Relaxed structures from a DFT study of CCN adsorbed on Al-terminated θ-CuAl2(001)

They can include metastable forms and reference structures, such as a clean host or a free molecule. Learned potentials proposed many of the starting structures, and made any amorphous part.

A slab (Al64C2Cu24N), relaxed in rev-vdW-DF2 with the first 48 atoms held:
91
Lattice="12.0884 0 0 0 12.0884 0 0 0 22.5" pbc="T T F"
Al 3.979 0.957 6
Al 10.023 0.957 6
Al 0.957 2.065 6
Al 7.001 2.065 6
Al 5.088 3.979 6
Al 11.132 3.979 6
Al 2.065 5.088 6
Al 8.11 5.088 6
Al 3.979 7.001 6
Al 10.023 7.001 6
Al 0.957 8.11 6
Al 7.001 8.11 6
Al 5.088 10.023 6
Al 11.132 10.023 6
Al 2.065 11.132 6
Al 8.11 11.132 6
Cu 0 0 7.218
Cu 6.044 0 7.218
Cu 3.022 3.022 7.218
Cu 9.066 3.022 7.218
Cu 0 6.044 7.218
Cu 6.044 6.044 7.218
Cu 3.022 9.066 7.218
Cu 9.066 9.066 7.218
Al 2.065 0.957 8.435
Al 8.11 0.957 8.435
Al 5.088 2.065 8.435
Al 11.132 2.065 8.435
Al 0.957 3.979 8.435
Al 7.001 3.979 8.435
Al 3.979 5.088 8.435
Al 10.023 5.088 8.435
Al 2.065 7.001 8.435
Al 8.11 7.001 8.435
Al 5.088 8.11 8.435
Al 11.132 8.11 8.435
Al 0.957 10.023 8.435
Al 7.001 10.023 8.435
Al 3.979 11.132 8.435
Al 10.023 11.132 8.435
Cu 0 0 9.653
Cu 6.044 0 9.653
Cu 3.022 3.022 9.653
Cu 9.066 3.022 9.653
Cu 0 6.044 9.653
Cu 6.044 6.044 9.653
Cu 3.022 9.066 9.653
Cu 9.066 9.066 9.653
Al 5.128 3.936 10.735
Al 0.916 8.148 10.736
Al 10.01 0.943 10.825
Al 3.971 0.967 10.828
Al 7.012 2.044 10.827
Al 0.95 2.09 10.81
Al 11.156 3.972 10.81
Al 8.145 5.101 10.806
Al 10.033 6.993 10.829
Al 6.99 8.114 10.78
Al 5.092 10.012 10.78
Al 11.111 10.033 10.826
Al 2.08 11.168 10.805
Al 2.071 5.095 10.914
Al 3.99 7.014 10.857
Al 8.096 11.117 10.88
Cu 12.082 0.013 12.121
Cu 9.079 3.016 12.121
Cu 6.089 6.075 12.089
Cu 3.053 9.112 12.089
Cu 2.992 3.066 12.151
Cu 0.043 6.014 12.152
Cu 9.008 9.065 12.168
Cu 6.043 12.03 12.168
Al 4.148 5.01 13.045
Al 8.142 0.927 13.127
Al 2.043 0.995 13.146
Al 5.126 2.098 13.099
Al 11.238 2.172 13.074
Al 6.989 3.963 13.085
Al 10.06 5.065 13.146
Al 8.191 6.918 13.097
Al 1.974 7.185 13.058
Al 11.164 8.149 13.098
Al 6.636 9.658 13.079
Al 0.941 10.014 13.085
Al 3.896 11.214 13.097
Al 9.993 11.164 13.127
Al 0.977 3.998 13.535
Al 4.717 7.741 13.528
C 3.37 6.401 14.347
C 2.52 5.543 14.943
N 1.678 4.698 15.189

A slab (Al64C2Cu24N), relaxed in rev-vdW-DF2 with the first 48 atoms held:
91
Lattice="12.0884 0 0 0 12.0884 0 0 0 22.5" pbc="T T F"
Al 3.979 0.957 6
Al 10.023 0.957 6
Al 0.957 2.065 6
Al 7.001 2.065 6
Al 5.088 3.979 6
Al 11.132 3.979 6
Al 2.065 5.088 6
Al 8.11 5.088 6
Al 3.979 7.001 6
Al 10.023 7.001 6
Al 0.957 8.11 6
Al 7.001 8.11 6
Al 5.088 10.023 6
Al 11.132 10.023 6
Al 2.065 11.132 6
Al 8.11 11.132 6
Cu 0 0 7.218
Cu 6.044 0 7.218
Cu 3.022 3.022 7.218
Cu 9.066 3.022 7.218
Cu 0 6.044 7.218
Cu 6.044 6.044 7.218
Cu 3.022 9.066 7.218
Cu 9.066 9.066 7.218
Al 2.065 0.957 8.435
Al 8.11 0.957 8.435
Al 5.088 2.065 8.435
Al 11.132 2.065 8.435
Al 0.957 3.979 8.435
Al 7.001 3.979 8.435
Al 3.979 5.088 8.435
Al 10.023 5.088 8.435
Al 2.065 7.001 8.435
Al 8.11 7.001 8.435
Al 5.088 8.11 8.435
Al 11.132 8.11 8.435
Al 0.957 10.023 8.435
Al 7.001 10.023 8.435
Al 3.979 11.132 8.435
Al 10.023 11.132 8.435
Cu 0 0 9.653
Cu 6.044 0 9.653
Cu 3.022 3.022 9.653
Cu 9.066 3.022 9.653
Cu 0 6.044 9.653
Cu 6.044 6.044 9.653
Cu 3.022 9.066 9.653
Cu 9.066 9.066 9.653
Al 3.964 0.945 10.768
Al 9.981 0.99 10.807
Al 0.955 2.082 10.82
Al 11.131 3.962 10.819
Al 2.107 5.055 10.801
Al 8.106 5.083 10.797
Al 3.977 6.971 10.78
Al 10.023 6.999 10.814
Al 7.009 8.151 10.763
Al 5.082 9.971 10.763
Al 2.053 11.12 10.819
Al 8.114 11.161 10.782
Al 6.961 2.058 10.873
Al 5.112 4.005 10.902
Al 0.945 8.098 10.858
Al 11.146 10.032 10.857
Cu 6.1 6.15 12.036
Cu 5.991 11.968 12.027
Cu 2.979 8.963 12.129
Cu 9.112 9.165 12.127
Cu 12.017 0.017 12.156
Cu 3.181 3.007 12.237
Cu 8.904 3.04 12.235
Cu 0.076 6.026 12.153
Al 2.046 0.884 13.093
Al 11.112 2.142 13.108
Al 0.975 3.901 13.109
Al 10.049 5.159 13.089
Al 2.388 6.652 13.066
Al 8.187 7.154 13.091
Al 5.101 8.129 13.127
Al 11.177 8.124 13.128
Al 0.91 10.002 13.132
Al 6.998 10.004 13.131
Al 3.905 10.976 13.095
Al 9.716 11.463 13.07
Al 7.662 1.1 13.441
Al 4.729 1.424 13.401
Al 7.38 4.627 13.474
Al 4.447 4.956 13.525
N 6.199 1.756 14.642
C 6.075 3.014 14.812
C 5.896 4.291 14.792

A slab (Al64C2Cu24N), relaxed in rev-vdW-DF2 with the first 48 atoms held:
91
Lattice="12.0884 0 0 0 12.0884 0 0 0 22.5" pbc="T T F"
Al 3.979 0.957 6
Al 10.023 0.957 6
Al 0.957 2.065 6
Al 7.001 2.065 6
Al 5.088 3.979 6
Al 11.132 3.979 6
Al 2.065 5.088 6
Al 8.11 5.088 6
Al 3.979 7.001 6
Al 10.023 7.001 6
Al 0.957 8.11 6
Al 7.001 8.11 6
Al 5.088 10.023 6
Al 11.132 10.023 6
Al 2.065 11.132 6
Al 8.11 11.132 6
Cu 0 0 7.218
Cu 6.044 0 7.218
Cu 3.022 3.022 7.218
Cu 9.066 3.022 7.218
Cu 0 6.044 7.218
Cu 6.044 6.044 7.218
Cu 3.022 9.066 7.218
Cu 9.066 9.066 7.218
Al 2.065 0.957 8.435
Al 8.11 0.957 8.435
Al 5.088 2.065 8.435
Al 11.132 2.065 8.435
Al 0.957 3.979 8.435
Al 7.001 3.979 8.435
Al 3.979 5.088 8.435
Al 10.023 5.088 8.435
Al 2.065 7.001 8.435
Al 8.11 7.001 8.435
Al 5.088 8.11 8.435
Al 11.132 8.11 8.435
Al 0.957 10.023 8.435
Al 7.001 10.023 8.435
Al 3.979 11.132 8.435
Al 10.023 11.132 8.435
Cu 0 0 9.653
Cu 6.044 0 9.653
Cu 3.022 3.022 9.653
Cu 9.066 3.022 9.653
Cu 0 6.044 9.653
Cu 6.044 6.044 9.653
Cu 3.022 9.066 9.653
Cu 9.066 9.066 9.653
Al 3.961 0.94 10.825
Al 10.047 0.977 10.808
Al 6.979 2.089 10.803
Al 11.164 3.946 10.839
Al 5.074 3.964 10.824
Al 2.045 5.064 10.808
Al 8.106 5.111 10.818
Al 3.944 6.968 10.813
Al 9.999 7.005 10.818
Al 0.933 8.132 10.802
Al 6.983 8.127 10.814
Al 5.092 10.019 10.803
Al 11.146 10.037 10.824
Al 2.082 11.15 10.825
Al 8.143 11.166 10.813
Al 0.977 2.046 10.953
Cu 6.072 0.007 12.106
Cu 9.041 3.063 12.101
Cu 6.013 6.042 12.131
Cu 12.047 6.07 12.101
Cu 3.015 9.039 12.106
Cu 9.069 9.098 12.131
Cu 0.038 0.036 12.151
Cu 2.986 2.984 12.151
Al 8.127 0.972 13.101
Al 5.092 2.065 13.118
Al 6.928 3.941 13.095
Al 3.903 5.103 13.103
Al 9.952 5.158 13.099
Al 2.05 6.984 13.101
Al 8.105 7.006 13.111
Al 5.114 8.146 13.084
Al 11.169 8.182 13.095
Al 0.956 10.018 13.118
Al 6.964 9.997 13.084
Al 4.018 11.093 13.098
Al 10.007 11.208 13.103
Al 10.949 2.038 13.213
Al 0.983 4.162 13.212
Al 2.196 0.827 13.422
C 12.055 3.056 14.479
C 0.85 2.172 14.947
N 1.696 1.325 15.192

A slab (Al64C2Cu24N), relaxed in rev-vdW-DF2 with the first 48 atoms held:
91
Lattice="12.0884 0 0 0 12.0884 0 0 0 22.5" pbc="T T F"
Al 3.979 0.957 6
Al 10.023 0.957 6
Al 0.957 2.065 6
Al 7.001 2.065 6
Al 5.088 3.979 6
Al 11.132 3.979 6
Al 2.065 5.088 6
Al 8.11 5.088 6
Al 3.979 7.001 6
Al 10.023 7.001 6
Al 0.957 8.11 6
Al 7.001 8.11 6
Al 5.088 10.023 6
Al 11.132 10.023 6
Al 2.065 11.132 6
Al 8.11 11.132 6
Cu 0 0 7.218
Cu 6.044 0 7.218
Cu 3.022 3.022 7.218
Cu 9.066 3.022 7.218
Cu 0 6.044 7.218
Cu 6.044 6.044 7.218
Cu 3.022 9.066 7.218
Cu 9.066 9.066 7.218
Al 2.065 0.957 8.435
Al 8.11 0.957 8.435
Al 5.088 2.065 8.435
Al 11.132 2.065 8.435
Al 0.957 3.979 8.435
Al 7.001 3.979 8.435
Al 3.979 5.088 8.435
Al 10.023 5.088 8.435
Al 2.065 7.001 8.435
Al 8.11 7.001 8.435
Al 5.088 8.11 8.435
Al 11.132 8.11 8.435
Al 0.957 10.023 8.435
Al 7.001 10.023 8.435
Al 3.979 11.132 8.435
Al 10.023 11.132 8.435
Cu 0 0 9.653
Cu 6.044 0 9.653
Cu 3.022 3.022 9.653
Cu 9.066 3.022 9.653
Cu 0 6.044 9.653
Cu 6.044 6.044 9.653
Cu 3.022 9.066 9.653
Cu 9.066 9.066 9.653
Al 4.009 0.982 10.827
Al 9.989 0.961 10.822
Al 0.95 2.091 10.802
Al 6.941 2.103 10.849
Al 11.127 3.965 10.82
Al 2.093 5.053 10.803
Al 8.086 5.061 10.82
Al 3.969 6.962 10.772
Al 10.008 6.97 10.813
Al 6.987 8.151 10.761
Al 5.085 10.006 10.782
Al 11.152 9.999 10.808
Al 2.091 11.143 10.797
Al 8.105 11.141 10.827
Al 5.082 4.013 10.909
Al 0.946 8.085 10.865
Cu 6.093 6.13 12.031
Cu 12.064 -0.001 12.1
Cu 2.972 8.957 12.116
Cu 9.076 9.085 12.105
Cu 6.01 12.065 12.135
Cu 3.124 3.001 12.211
Cu 8.966 3.043 12.189
Cu 0.055 6.027 12.158
Al 2.001 0.878 13.076
Al 8.133 0.87 13.084
Al 11.125 2.09 13.103
Al 0.943 3.903 13.107
Al 10.028 5.149 13.102
Al 2.36 6.66 13.059
Al 8.152 7.075 13.083
Al 5.062 8.082 13.131
Al 11.154 8.132 13.111
Al 6.947 9.944 13.098
Al 0.904 9.993 13.096
Al 3.889 10.944 13.099
Al 10.006 11.152 13.11
Al 7.328 4.473 13.472
Al 4.418 4.974 13.522
Al 4.574 1.357 13.583
C 5.849 4.239 14.709
C 5.516 3.014 15.075
N 5.134 1.864 15.284
